Relaxed structures from a DFT study of S on P's site at the coherent twin boundary on (111) in BP (F-43m); a rotation twin

They can include metastable forms, forms that only their symmetry keeps from distorting, and reference structures, such as a clean host or a free molecule. Many lattices were held, and may come from another functional. Learned potentials proposed many of the starting structures, and made any amorphous part.

A periodic cell with the fault and a point defect at one site (168 B, 167 P and 1 S atoms, charge +1), relaxed in r2SCAN:
336
Lattice="9.6139 -5.5506 0 0 11.1011 0 0 0 36.678" pbc="T T T"
P 8.009 -2.774 1.935
P 3.204 -0.012 1.939
P 6.411 -0.002 1.934
P 9.611 0.001 1.935
P 1.591 2.781 1.939
P 4.817 2.781 1.939
P 8.013 2.776 1.936
P 9.612 5.549 1.934
P 3.204 5.552 1.935
P 6.411 5.552 1.935
P 1.601 8.323 1.935
P 4.807 8.323 1.935
B 6.409 -3.701 2.594
B 9.61 -3.703 2.591
B 4.81 -0.927 2.591
B 8.011 -0.925 2.593
B 6.412 1.847 2.591
B 3.204 1.85 2.568
B 1.602 4.629 2.591
B 4.806 4.629 2.591
B 8.011 4.625 2.593
B 0 7.401 2.594
B 3.204 7.401 2.593
B 1.598 10.174 2.591
P 9.609 -3.691 4.55
P 4.801 -0.934 4.549
P 6.414 1.859 4.549
P 1.592 4.625 4.55
P 4.817 4.625 4.549
P 1.608 10.167 4.549
P 6.409 -3.701 4.554
P 8.009 -0.924 4.554
S 3.204 1.85 4.557
P 8.013 4.626 4.554
P 0 7.4 4.554
P 3.205 7.398 4.554
B 6.41 -1.848 5.216
B 9.61 -1.848 5.216
B 1.581 0.913 5.222
B 4.828 0.913 5.222
B 8.01 0.923 5.216
B 3.204 3.725 5.222
B 6.412 3.702 5.216
B 9.613 3.703 5.216
B 1.605 6.476 5.216
B 4.804 6.476 5.216
B 8.013 6.473 5.216
B 3.205 9.247 5.216
P 8.011 -4.624 7.175
P 6.408 -1.851 7.175
P 9.611 -1.849 7.176
P 1.608 0.928 7.185
P 4.802 0.928 7.185
P 8.012 0.926 7.175
P 3.205 3.694 7.185
P 6.412 3.702 7.176
P 1.601 6.475 7.175
P 4.808 6.476 7.175
P 3.205 9.248 7.176
P 0.001 9.25 7.175
B 4.807 -2.776 7.83
B 8.011 -2.775 7.83
B 3.205 -0.004 7.832
B 6.412 -0.001 7.825
B 1.599 2.778 7.832
B 4.811 2.777 7.832
B 8.012 2.775 7.83
B 9.612 5.549 7.826
B 0 5.551 7.83
B 3.205 5.554 7.825
B 6.41 5.551 7.83
B 1.603 8.325 7.83
P 4.807 -2.776 9.815
P 8.012 -2.775 9.816
P 0.002 0.001 9.815
P 3.205 0 9.819
P 6.408 0.001 9.814
P 1.602 2.776 9.818
P 4.808 2.776 9.819
P 8.012 2.776 9.815
P 3.205 5.549 9.814
P 0 5.551 9.815
P 6.41 5.551 9.815
P 1.603 8.325 9.816
B 8.012 -4.625 10.471
B 3.205 -1.851 10.473
B 6.409 -1.85 10.471
B 1.603 0.925 10.473
B 4.807 0.925 10.473
B 8.011 0.926 10.471
B -0.001 3.701 10.473
B 3.205 3.7 10.473
B 6.41 3.701 10.473
B 1.603 6.475 10.471
B 4.808 6.475 10.471
B 0.001 9.251 10.471
P 8.012 -4.625 12.433
P 3.205 -1.85 12.434
P 6.409 -1.849 12.432
P 1.603 0.926 12.434
P 4.807 0.926 12.434
P 8.012 0.926 12.433
P 0 3.701 12.433
P 3.205 3.701 12.434
P 6.41 3.701 12.433
P 1.603 6.476 12.432
P 4.807 6.476 12.432
P 0.001 9.252 12.432
B 6.409 -3.7 13.084
B 1.603 -0.925 13.085
B 4.807 -0.925 13.085
B 8.011 -0.925 13.084
B 0 1.851 13.084
B 3.205 1.85 13.085
B 6.41 1.851 13.085
B 1.603 4.626 13.085
B 4.807 4.626 13.085
B 8.012 4.626 13.084
B 0.001 7.401 13.083
B 3.205 7.401 13.084
P 6.41 -3.7 15.047
P 1.603 -0.924 15.047
P 4.807 -0.924 15.048
P 8.012 -0.924 15.047
P 0 1.851 15.047
P 3.205 1.851 15.048
P 6.41 1.851 15.048
P 1.603 4.626 15.048
P 4.807 4.626 15.048
P 8.012 4.626 15.047
P 0.001 7.402 15.047
P 3.205 7.401 15.047
B 4.807 -2.775 15.699
B 8.012 -2.775 15.699
B 0 0.001 15.7
B 3.205 0.001 15.7
B 6.409 0.001 15.7
B 1.602 2.776 15.7
B 4.807 2.776 15.7
B 8.012 2.776 15.699
B 0 5.551 15.699
B 3.205 5.551 15.7
B 6.41 5.551 15.699
B 1.603 8.327 15.699
P 4.807 -2.774 17.662
P 8.012 -2.774 17.662
P 0 0.001 17.663
P 3.205 0.001 17.662
P 6.409 0.001 17.663
P 1.602 2.776 17.662
P 4.807 2.777 17.662
P 8.012 2.776 17.662
P 0 5.552 17.662
P 3.205 5.552 17.663
P 6.41 5.552 17.662
P 1.603 8.327 17.662
B 8.012 -4.624 18.315
B 3.205 -1.849 18.315
B 6.409 -1.849 18.315
B 1.602 0.926 18.315
B 4.807 0.926 18.315
B 8.012 0.926 18.315
B 0 3.701 18.315
B 3.205 3.701 18.315
B 6.409 3.701 18.315
B 1.602 6.477 18.315
B 4.807 6.477 18.315
B 0 9.252 18.315
P 8.011 -4.624 20.277
P 3.205 -1.849 20.277
P 6.409 -1.849 20.277
P 1.602 0.926 20.278
P 4.807 0.926 20.277
P 8.012 0.926 20.277
P 0 3.702 20.277
P 3.205 3.702 20.277
P 6.409 3.702 20.277
P 1.602 6.477 20.277
P 4.807 6.477 20.277
P 0 9.252 20.277
B 6.409 -3.699 20.93
B 1.602 -0.924 20.93
B 4.807 -0.924 20.93
B 8.011 -0.924 20.93
B 0 1.851 20.93
B 3.205 1.852 20.93
B 6.409 1.851 20.93
B 1.602 4.627 20.93
B 4.807 4.627 20.93
B 8.012 4.627 20.93
B 0 7.402 20.93
B 3.204 7.402 20.93
P 6.409 -3.699 22.893
P 1.602 -0.924 22.893
P 4.807 -0.924 22.893
P 8.011 -0.924 22.893
P 0 1.852 22.893
P 3.204 1.852 22.892
P 6.409 1.852 22.893
P 1.602 4.627 22.893
P 4.807 4.627 22.893
P 8.011 4.627 22.893
P 0 7.402 22.893
P 3.204 7.402 22.893
B 4.807 -2.774 23.546
B 8.011 -2.774 23.546
B 0 0.001 23.546
B 3.204 0.001 23.546
B 6.409 0.001 23.546
B 1.602 2.777 23.545
B 4.807 2.777 23.545
B 8.011 2.777 23.546
B 0 5.552 23.546
B 3.204 5.552 23.546
B 6.409 5.552 23.546
B 1.602 8.327 23.546
P 4.806 -2.774 25.507
P 8.011 -2.774 25.507
P 0 0.001 25.507
P 3.204 0.001 25.507
P 6.409 0.001 25.507
P 1.602 2.776 25.507
P 4.807 2.776 25.507
P 8.011 2.776 25.507
P 0 5.552 25.507
P 3.204 5.552 25.507
P 6.409 5.551 25.507
P 1.602 8.327 25.507
B 8.011 -4.624 26.162
B 3.204 -1.849 26.162
B 6.409 -1.849 26.162
B 1.602 0.926 26.162
B 4.806 0.926 26.161
B 8.011 0.926 26.162
B -0.001 3.701 26.162
B 3.204 3.701 26.161
B 6.409 3.701 26.162
B 1.602 6.477 26.162
B 4.806 6.477 26.162
B 0 9.252 26.162
P 8.011 -4.625 28.147
P 3.204 -1.849 28.147
P 6.409 -1.85 28.147
P 1.602 0.926 28.147
P 4.806 0.926 28.147
P 8.011 0.926 28.147
P -0.001 3.701 28.147
P 3.204 3.701 28.147
P 6.408 3.701 28.147
P 1.601 6.476 28.147
P 4.806 6.476 28.147
P -0.001 9.252 28.147
B 4.806 -2.775 28.806
B 8.011 -2.775 28.806
B -0.001 0.001 28.806
B 3.204 0.001 28.806
B 6.409 0.001 28.806
B 1.602 2.776 28.806
B 4.806 2.776 28.806
B 8.011 2.776 28.806
B -0.001 5.551 28.806
B 3.204 5.551 28.806
B 6.409 5.551 28.806
B 1.602 8.327 28.806
P 9.613 -5.55 30.765
P 4.806 -2.775 30.765
P 8.011 -2.775 30.765
P 3.204 0 30.765
P 6.409 0 30.765
P 1.601 2.776 30.765
P 4.806 2.776 30.765
P 8.011 2.776 30.765
P -0.001 5.551 30.765
P 3.204 5.551 30.765
P 6.408 5.551 30.765
P 1.601 8.326 30.765
B 6.408 -3.7 31.419
B 1.602 -0.925 31.419
B 4.806 -0.925 31.419
B 8.011 -0.925 31.42
B -0.001 1.85 31.419
B 3.204 1.851 31.419
B 6.408 1.851 31.419
B 1.602 4.626 31.419
B 4.806 4.626 31.419
B 8.01 4.626 31.42
B -0.001 7.401 31.419
B 3.204 7.402 31.419
P 6.408 -3.7 33.381
P 9.613 -3.701 33.381
P 1.601 -0.925 33.381
P 4.806 -0.925 33.381
P 8.011 -0.925 33.382
P 6.409 1.85 33.381
P 3.204 1.85 33.38
P 1.602 4.626 33.381
P 4.806 4.626 33.381
P 8.01 4.625 33.382
P -0.001 7.401 33.381
P 3.204 7.401 33.381
B 8.01 -4.625 34.036
B 6.409 -1.85 34.036
B 3.204 -1.849 34.036
B 1.602 0.925 34.035
B 4.806 0.925 34.035
B 8.011 0.925 34.036
B 0.001 3.7 34.036
B 3.204 3.7 34.035
B 6.407 3.699 34.037
B 9.613 3.7 34.036
B 1.602 6.476 34.036
B 4.806 6.476 34.036
P 8.011 -4.626 35.997
P 3.204 -1.851 35.999
P 6.409 -1.851 35.997
P 1.601 0.924 35.996
P 4.807 0.924 35.996
P 8.011 0.925 35.997
P -0.001 3.7 35.999
P 3.204 3.702 35.996
P 6.409 3.7 35.999
P 1.602 6.476 35.997
P 4.807 6.475 35.997
P -0.001 9.251 35.997
B 9.613 -5.551 36.652
B 4.807 -2.776 36.653
B 8.011 -2.776 36.653
B 3.204 0.004 36.651
B 6.409 -0.001 36.652
B 1.606 2.773 36.651
B 4.802 2.773 36.651
B 8.011 2.774 36.653
B 0 5.55 36.653
B 3.204 5.551 36.652
B 6.408 5.55 36.652
B 1.601 8.326 36.653

A periodic cell with the fault and a point defect at one site (168 B, 167 P and 1 S atoms, charge +1), relaxed in r2SCAN:
336
Lattice="9.6139 -5.5506 0 0 11.1011 0 0 0 36.678" pbc="T T T"
P 4.806 -2.774 1.938
P 8.002 -2.776 1.933
S 0 0 1.94
P 3.21 0.009 1.933
P 6.41 0 1.938
P 1.613 2.775 1.933
P 4.809 2.776 1.938
P 8.018 2.766 1.933
P 0 5.548 1.938
P 3.205 5.55 1.938
P 6.405 5.56 1.933
P 1.597 8.316 1.933
B 6.407 -3.699 2.6
B 1.624 -0.938 2.605
B 4.806 -0.928 2.601
B 8.015 -0.925 2.6
B 0.001 1.874 2.606
B 3.208 1.852 2.6
B 6.409 1.853 2.6
B 1.6 4.625 2.6
B 4.809 4.623 2.6
B 7.991 4.613 2.605
B 0.001 7.397 2.6
B 3.207 7.403 2.6
P 6.408 -3.699 4.561
P 1.598 -0.922 4.569
P 4.808 -0.925 4.56
P 8.011 -0.925 4.56
P 0.001 1.844 4.57
P 6.411 1.849 4.56
P 3.208 1.851 4.561
P 1.604 4.625 4.56
P 4.807 4.626 4.56
P 8.017 4.628 4.569
P 0.001 7.398 4.561
P 3.205 7.399 4.56
B 8.009 -4.624 5.216
B 3.208 -1.852 5.21
B 6.41 -1.85 5.214
B 1.607 0.927 5.216
B 4.808 0.925 5.214
B 8.012 0.924 5.214
B 0.001 3.703 5.21
B 3.205 3.7 5.214
B 6.408 3.698 5.209
B 1.603 6.475 5.214
B 4.807 6.475 5.214
B 0.001 9.246 5.216
P 8.012 -4.626 7.179
P 6.409 -1.85 7.175
P 3.203 -1.849 7.174
P 1.603 0.925 7.179
P 4.808 0.925 7.175
P 8.012 0.924 7.175
P 0 3.698 7.174
P 3.205 3.7 7.175
P 6.411 3.701 7.174
P 1.603 6.475 7.175
P 4.807 6.476 7.175
P 0.001 9.25 7.179
B 4.807 -2.775 7.827
B 8.012 -2.775 7.829
B 0.001 0 7.83
B 3.206 0 7.829
B 6.41 0 7.829
B 1.603 2.776 7.829
B 4.808 2.775 7.827
B 8.012 2.775 7.829
B 0 5.55 7.827
B 3.205 5.55 7.829
B 6.409 5.551 7.829
B 1.603 8.325 7.829
P 4.807 -2.775 9.814
P 8.012 -2.775 9.815
P 0 0 9.816
P 3.205 0 9.815
P 6.41 0 9.815
P 1.603 2.775 9.815
P 4.808 2.775 9.814
P 8.012 2.775 9.815
P 0 5.55 9.814
P 3.205 5.551 9.815
P 6.41 5.55 9.815
P 1.603 8.326 9.815
B 8.012 -4.625 10.472
B 3.205 -1.85 10.472
B 6.409 -1.85 10.471
B 1.603 0.925 10.472
B 4.807 0.925 10.471
B 8.012 0.925 10.471
B 0 3.7 10.471
B 3.205 3.701 10.471
B 6.409 3.7 10.471
B 1.602 6.475 10.471
B 4.807 6.476 10.471
B 0 9.251 10.471
P 8.012 -4.625 12.432
P 3.205 -1.85 12.432
P 6.409 -1.85 12.432
P 1.602 0.926 12.432
P 4.807 0.926 12.432
P 8.012 0.926 12.431
P 0 3.701 12.432
P 3.205 3.701 12.432
P 6.409 3.701 12.432
P 1.602 6.476 12.432
P 4.807 6.476 12.432
P 0 9.251 12.432
B 6.409 -3.7 13.084
B 1.602 -0.925 13.083
B 4.807 -0.925 13.083
B 8.011 -0.924 13.083
B 0 1.851 13.083
B 3.205 1.851 13.084
B 6.409 1.851 13.083
B 1.602 4.626 13.083
B 4.807 4.626 13.083
B 8.011 4.626 13.083
B 0 7.401 13.083
B 3.205 7.401 13.083
P 6.409 -3.7 15.046
P 1.602 -0.924 15.046
P 4.807 -0.924 15.046
P 8.011 -0.924 15.046
P 0 1.851 15.046
P 3.204 1.851 15.046
P 6.409 1.851 15.046
P 1.602 4.626 15.046
P 4.806 4.626 15.046
P 8.011 4.626 15.046
P 0 7.402 15.046
P 3.204 7.401 15.046
B 4.806 -2.775 15.698
B 8.011 -2.774 15.698
B 0 0.001 15.698
B 3.204 0.001 15.698
B 6.409 0.001 15.699
B 1.602 2.776 15.698
B 4.806 2.776 15.698
B 8.011 2.776 15.698
B -0.001 5.551 15.698
B 3.204 5.551 15.698
B 6.409 5.551 15.699
B 1.602 8.327 15.698
P 4.806 -2.774 17.661
P 8.011 -2.774 17.661
P 0 0.001 17.661
P 3.204 0.001 17.661
P 6.409 0.001 17.661
P 1.602 2.776 17.661
P 4.806 2.776 17.661
P 8.011 2.776 17.661
P -0.001 5.551 17.661
P 3.204 5.552 17.661
P 6.409 5.552 17.661
P 1.602 8.327 17.661
B 8.011 -4.625 18.314
B 3.204 -1.849 18.314
B 6.409 -1.849 18.314
B 1.602 0.926 18.314
B 4.806 0.926 18.314
B 8.011 0.926 18.314
B -0.001 3.701 18.314
B 3.204 3.701 18.314
B 6.408 3.701 18.314
B 1.601 6.477 18.314
B 4.806 6.476 18.314
B -0.001 9.252 18.313
P 8.011 -4.625 20.276
P 3.204 -1.849 20.276
P 6.408 -1.849 20.276
P 1.602 0.926 20.276
P 4.806 0.926 20.276
P 8.011 0.926 20.276
P -0.001 3.701 20.276
P 3.204 3.701 20.276
P 6.408 3.701 20.276
P 1.601 6.477 20.276
P 4.806 6.477 20.276
P -0.001 9.252 20.276
B 6.408 -3.7 20.929
B 1.601 -0.924 20.929
B 4.806 -0.924 20.929
B 8.011 -0.924 20.929
B -0.001 1.851 20.929
B 3.204 1.851 20.93
B 6.408 1.851 20.929
B 9.613 1.851 20.93
B 1.601 4.626 20.929
B 4.806 4.626 20.929
B 8.011 4.626 20.929
B 3.204 7.402 20.929
P 6.409 -3.7 22.892
P 1.602 -0.924 22.891
P 4.806 -0.924 22.892
P 8.011 -0.924 22.892
P -0.001 1.851 22.892
P 3.204 1.851 22.892
P 6.408 1.851 22.892
P 1.601 4.626 22.892
P 4.806 4.626 22.892
P 8.011 4.626 22.891
P -0.001 7.401 22.892
P 3.204 7.401 22.891
B 4.806 -2.775 23.545
B 8.011 -2.775 23.545
B -0.001 0.001 23.545
B 3.204 0.001 23.545
B 6.408 0.001 23.545
B 9.613 0.001 23.545
B 1.601 2.776 23.545
B 4.806 2.776 23.545
B 8.011 2.776 23.545
B 3.204 5.551 23.545
B 6.409 5.551 23.545
B 1.602 8.327 23.545
P 4.806 -2.774 25.506
P 8.011 -2.774 25.506
P -0.001 0.001 25.506
P 3.204 0.001 25.506
P 6.409 0.001 25.506
P 1.602 2.776 25.506
P 4.806 2.776 25.506
P 8.011 2.776 25.506
P -0.001 5.551 25.506
P 3.204 5.551 25.506
P 6.409 5.551 25.506
P 1.602 8.327 25.506
B 8.011 -4.625 26.161
B 3.204 -1.849 26.161
B 6.409 -1.849 26.161
B 1.601 0.926 26.161
B 4.806 0.926 26.161
B 8.011 0.926 26.161
B -0.001 3.701 26.162
B 3.204 3.701 26.161
B 6.408 3.701 26.161
B 1.602 6.477 26.161
B 4.806 6.476 26.161
B -0.001 9.252 26.161
P 8.011 -4.624 28.146
P 3.204 -1.849 28.147
P 6.409 -1.849 28.146
P 1.601 0.926 28.147
P 4.806 0.926 28.147
P 8.011 0.926 28.147
P -0.001 3.702 28.147
P 3.204 3.701 28.147
P 6.408 3.701 28.147
P 1.602 6.477 28.147
P 4.806 6.477 28.146
P -0.001 9.252 28.146
B 4.807 -2.775 28.806
B 8.011 -2.774 28.806
B -0.001 0.001 28.806
B 3.204 0.001 28.806
B 6.409 0.001 28.806
B 1.602 2.776 28.806
B 4.806 2.776 28.807
B 8.011 2.776 28.806
B -0.001 5.552 28.807
B 3.204 5.552 28.806
B 6.409 5.552 28.806
B 1.602 8.327 28.806
P 4.807 -2.775 30.765
P 8.011 -2.774 30.765
P 0 0.001 30.764
P 3.204 0 30.765
P 6.409 0.001 30.764
P 1.602 2.776 30.765
P 4.806 2.775 30.766
P 8.011 2.776 30.765
P -0.001 5.552 30.766
P 3.204 5.551 30.764
P 6.409 5.551 30.765
P 1.602 8.327 30.765
B 6.41 -3.7 31.421
B 1.602 -0.924 31.419
B 4.807 -0.925 31.419
B 8.011 -0.924 31.419
B 3.202 1.85 31.421
B -0.001 1.851 31.419
B 6.408 1.851 31.42
B 1.602 4.627 31.419
B 4.806 4.626 31.419
B 8.011 4.626 31.419
B 0 7.404 31.421
B 3.205 7.401 31.419
P 6.409 -3.7 33.383
P 1.603 -0.925 33.38
P 4.807 -0.925 33.38
P 8.011 -0.924 33.38
P 0 1.852 33.38
P 3.204 1.851 33.383
P 6.409 1.851 33.381
P 1.602 4.627 33.38
P 4.806 4.626 33.38
P 8.01 4.626 33.38
P 0 7.402 33.383
P 3.205 7.401 33.38
B 8.016 -4.627 34.035
B 3.205 -1.85 34.036
B 6.41 -1.849 34.036
B 1.598 0.923 34.036
B 4.806 0.925 34.037
B 8.011 0.926 34.037
B 0 3.702 34.036
B 3.204 3.701 34.037
B 6.409 3.701 34.036
B 1.602 6.477 34.037
B 4.807 6.475 34.037
B 0 9.257 34.035
P 8.002 -4.619 36.001
P 3.207 -1.851 35.996
P 6.407 -1.849 35.997
P 1.612 0.931 36.001
P 4.81 0.926 35.997
P 8.011 0.923 35.997
P 0 3.703 35.996
P 3.207 3.702 35.997
P 6.407 3.7 35.996
P 1.603 6.473 35.997
P 4.805 6.477 35.997
P 0 9.24 36.001
B 0 0 36.63
B 4.808 -2.775 36.655
B 8.012 -2.771 36.653
B 3.208 -0.002 36.653
B 6.41 0 36.656
B 1.602 2.779 36.653
B 4.807 2.775 36.655
B 8.008 2.774 36.653
B 6.407 5.548 36.653
B 0 5.551 36.655
B 3.205 5.551 36.656
B 1.606 8.324 36.653

A periodic cell with the fault and a point defect at one site (168 B, 167 P and 1 S atoms, charge +1), relaxed in r2SCAN:
336
Lattice="9.6139 -5.5506 0 0 11.1011 0 0 0 36.678" pbc="T T T"
P 4.808 -2.775 1.937
P 8.012 -2.775 1.937
P 0.001 0 1.937
P 3.206 0 1.937
P 6.41 0 1.937
P 1.603 2.776 1.937
P 4.808 2.776 1.937
P 8.012 2.776 1.937
P 0.001 5.551 1.937
P 3.206 5.551 1.937
P 6.41 5.551 1.937
P 1.603 8.326 1.937
B 6.41 -3.7 2.59
B 1.603 -0.925 2.59
B 4.808 -0.925 2.591
B 8.012 -0.925 2.591
B 0.001 1.851 2.59
B 3.206 1.851 2.59
B 6.41 1.851 2.59
B 1.603 4.626 2.591
B 4.808 4.626 2.591
B 8.012 4.626 2.59
B 0.001 7.401 2.59
B 3.206 7.401 2.59
P 6.41 -3.7 4.552
P 1.603 -0.925 4.552
P 4.808 -0.925 4.553
P 8.012 -0.925 4.553
P 0.001 1.851 4.552
P 3.205 1.851 4.552
P 6.41 1.851 4.552
P 1.603 4.626 4.552
P 4.808 4.626 4.552
P 8.012 4.626 4.552
P 0.001 7.401 4.552
P 3.206 7.401 4.552
B 8.012 -4.625 5.206
B 3.205 -1.85 5.206
B 6.41 -1.85 5.206
B 1.603 0.926 5.206
B 4.808 0.926 5.206
B 8.012 0.926 5.206
B 0.001 3.701 5.206
B 3.205 3.701 5.206
B 6.41 3.701 5.206
B 1.603 6.476 5.206
B 4.808 6.476 5.206
B 0.001 9.251 5.206
P 8.012 -4.625 7.167
P 3.205 -1.85 7.167
P 6.41 -1.85 7.167
P 1.603 0.925 7.166
P 4.808 0.926 7.167
P 8.012 0.925 7.167
P 0.001 3.7 7.167
P 3.205 3.701 7.167
P 6.41 3.701 7.167
P 1.603 6.476 7.167
P 4.807 6.476 7.167
P 0.001 9.251 7.166
B 4.807 -2.775 7.823
B 8.012 -2.775 7.822
B 0.001 0 7.821
B 3.205 0 7.822
B 6.41 0 7.822
B 1.603 2.775 7.822
B 4.808 2.776 7.823
B 8.012 2.776 7.822
B 0.001 5.55 7.823
B 3.205 5.551 7.822
B 6.41 5.551 7.822
B 1.603 8.326 7.822
P 4.807 -2.775 9.808
P 8.012 -2.775 9.807
P 0.001 0 9.806
P 3.206 0.001 9.807
P 6.41 0 9.807
P 1.603 2.775 9.807
P 4.808 2.776 9.808
P 8.013 2.776 9.807
P 0.001 5.55 9.808
P 3.205 5.551 9.807
P 6.41 5.551 9.807
P 1.603 8.326 9.807
B 8.012 -4.626 10.466
B 3.204 -1.849 10.468
B 6.41 -1.85 10.467
B 1.603 0.925 10.466
B 4.808 0.925 10.467
B 8.012 0.925 10.467
B 0.001 3.699 10.468
B 3.205 3.701 10.467
B 6.411 3.701 10.468
B 1.603 6.476 10.467
B 4.807 6.476 10.467
B 0.001 9.252 10.466
P 8.011 -4.624 12.425
P 3.205 -1.85 12.427
P 6.409 -1.85 12.425
P 1.604 0.926 12.425
P 4.808 0.925 12.425
P 8.012 0.925 12.425
P 0 3.701 12.428
P 3.206 3.701 12.425
P 6.41 3.701 12.428
P 1.603 6.476 12.425
P 4.807 6.476 12.425
P 0.001 9.25 12.425
B 6.409 -3.7 13.08
B 1.598 -0.922 13.08
B 4.807 -0.924 13.081
B 8.011 -0.925 13.081
B 0.001 1.846 13.08
B 3.206 1.851 13.08
B 6.41 1.85 13.081
B 1.603 4.625 13.081
B 4.807 4.626 13.081
B 8.016 4.628 13.08
B 0.001 7.4 13.08
B 3.205 7.401 13.081
P 6.408 -3.699 15.04
P 1.613 -0.931 15.045
P 4.81 -0.926 15.041
P 8.012 -0.923 15.041
P 6.408 1.848 15.041
P 0.001 1.861 15.045
P 3.207 1.851 15.04
P 1.603 4.628 15.041
P 4.805 4.624 15.041
P 8.002 4.62 15.045
P 0.001 7.399 15.04
P 3.207 7.399 15.041
B 4.807 -2.775 15.699
B 8.009 -2.774 15.697
B 0.001 0 15.674
B 3.208 0.002 15.697
B 6.41 0 15.699
B 1.606 2.777 15.697
B 4.808 2.775 15.699
B 8.012 2.771 15.697
B 0 5.55 15.699
B 3.205 5.55 15.699
B 6.407 5.553 15.697
B 1.602 8.322 15.697
P 4.81 -2.776 17.66
P 8.017 -2.767 17.655
S 0 0.001 17.662
P 3.21 -0.009 17.655
P 6.409 0 17.66
P 1.597 2.784 17.655
P 4.805 2.774 17.66
P 8.002 2.776 17.655
P 6.404 5.541 17.655
P 0 5.553 17.66
P 3.205 5.551 17.66
P 1.613 8.326 17.655
B 7.99 -4.614 18.327
B 3.208 -1.852 18.322
B 6.408 -1.852 18.322
B 1.623 0.937 18.327
B 4.805 0.927 18.322
B 8.015 0.925 18.322
B 0 3.704 18.322
B 3.206 3.698 18.322
B 6.406 3.698 18.322
B 1.6 6.476 18.322
B 4.809 6.478 18.322
B 0 9.227 18.327
P 8.017 -4.629 20.292
P 3.208 -1.852 20.283
P 6.41 -1.85 20.282
P 1.597 0.922 20.292
P 4.808 0.924 20.282
P 8.011 0.925 20.282
P 0 3.703 20.284
P 3.204 3.701 20.282
P 6.407 3.699 20.284
P 1.604 6.476 20.282
P 4.807 6.474 20.282
P 0 9.256 20.292
B 6.407 -3.699 20.932
B 1.606 -0.928 20.938
B 4.808 -0.925 20.937
B 8.012 -0.925 20.937
B 6.409 1.849 20.937
B 0 1.854 20.938
B 3.207 1.851 20.932
B 1.603 4.626 20.937
B 4.807 4.625 20.937
B 8.008 4.623 20.939
B 0 7.397 20.932
B 3.205 7.4 20.937
P 6.411 -3.702 22.898
P 1.603 -0.925 22.902
P 4.808 -0.926 22.899
P 8.012 -0.925 22.899
P 3.203 1.849 22.898
P 6.409 1.85 22.899
P 0 1.85 22.902
P 1.603 4.626 22.899
P 4.807 4.625 22.899
P 8.011 4.625 22.902
P 0 7.403 22.898
P 3.205 7.4 22.899
B 4.808 -2.776 23.55
B 4.807 2.775 23.55
B 0 5.551 23.55
B 8.012 -2.775 23.551
B 0 -0.001 23.552
B 3.206 0 23.551
B 6.41 0 23.552
B 1.603 2.775 23.551
B 8.011 2.775 23.551
B 3.205 5.55 23.552
B 6.409 5.55 23.551
B 1.603 8.325 23.551
P 4.808 -2.776 25.512
P 8.012 -2.776 25.513
P 0 0 25.514
P 3.205 0 25.513
P 6.41 0 25.513
P 1.603 2.775 25.513
P 4.807 2.774 25.512
P 8.012 2.775 25.513
P 3.205 5.55 25.513
P 0.001 5.551 25.512
P 6.41 5.55 25.513
P 1.603 8.325 25.513
B 8.012 -4.626 26.167
B 3.205 -1.851 26.165
B 6.41 -1.851 26.166
B 1.603 0.925 26.167
B 4.807 0.925 26.166
B 8.012 0.925 26.166
B 0 3.7 26.165
B 3.205 3.7 26.166
B 6.409 3.7 26.165
B 1.603 6.475 26.166
B 4.807 6.475 26.166
B 0 9.25 26.167
P 8.012 -4.626 28.153
P 3.205 -1.851 28.152
P 6.41 -1.851 28.152
P 1.603 0.925 28.153
P 4.807 0.925 28.152
P 8.012 0.924 28.152
P 0 3.7 28.152
P 3.205 3.7 28.152
P 6.409 3.7 28.152
P 1.603 6.475 28.152
P 4.807 6.475 28.153
P 0 9.25 28.152
B 4.807 -2.776 28.809
B 8.012 -2.775 28.809
B 0.001 0 28.81
B 3.205 -0.001 28.809
B 6.41 0 28.809
B 1.603 2.775 28.809
B 4.808 2.775 28.809
B 8.012 2.775 28.809
B 0.001 5.55 28.809
B 3.205 5.55 28.809
B 6.41 5.55 28.809
B 1.603 8.325 28.809
P 4.807 -2.776 30.77
P 8.012 -2.776 30.77
P 0.001 0 30.77
P 3.205 0 30.77
P 6.41 0 30.769
P 1.603 2.775 30.77
P 4.808 2.775 30.77
P 8.012 2.775 30.769
P 0.001 5.55 30.77
P 3.205 5.55 30.769
P 6.41 5.55 30.77
P 1.603 8.326 30.77
B 6.41 -3.701 31.422
B 1.603 -0.925 31.422
B 4.808 -0.925 31.422
B 8.012 -0.925 31.422
B 0.001 1.85 31.422
B 3.205 1.85 31.422
B 6.41 1.85 31.422
B 1.603 4.625 31.422
B 4.808 4.625 31.422
B 8.012 4.625 31.422
B 0.001 7.401 31.421
B 3.205 7.4 31.422
P 6.41 -3.7 33.384
P 1.603 -0.925 33.384
P 4.808 -0.925 33.384
P 8.012 -0.925 33.384
P 0.001 1.85 33.384
P 3.205 1.85 33.384
P 6.41 1.85 33.384
P 1.603 4.625 33.384
P 4.808 4.625 33.384
P 8.012 4.625 33.384
P 0.001 7.401 33.384
P 3.205 7.401 33.384
B 8.013 -4.625 34.037
B 3.206 -1.85 34.037
B 6.41 -1.85 34.037
B 1.603 0.925 34.037
B 4.808 0.925 34.037
B 8.012 0.925 34.037
B 0.001 3.7 34.037
B 3.206 3.7 34.037
B 6.41 3.7 34.037
B 1.603 6.476 34.037
B 4.808 6.476 34.037
B 0.001 9.251 34.037
P 8.012 -4.625 35.999
P 3.205 -1.85 36
P 6.41 -1.85 36
P 1.603 0.925 36
P 4.808 0.925 35.999
P 8.012 0.925 35.999
P 0.001 3.701 36
P 3.205 3.701 36
P 6.41 3.701 36
P 1.603 6.476 35.999
P 4.808 6.476 35.999
P 0.001 9.251 36
B 4.808 -2.775 36.653
B 8.013 -2.775 36.653
B 0.001 0 36.653
B 3.206 0 36.653
B 6.41 0 36.653
B 1.603 2.776 36.653
B 4.808 2.775 36.653
B 8.012 2.775 36.653
B 0.001 5.551 36.653
B 3.206 5.551 36.653
B 6.41 5.551 36.653
B 1.603 8.326 36.653
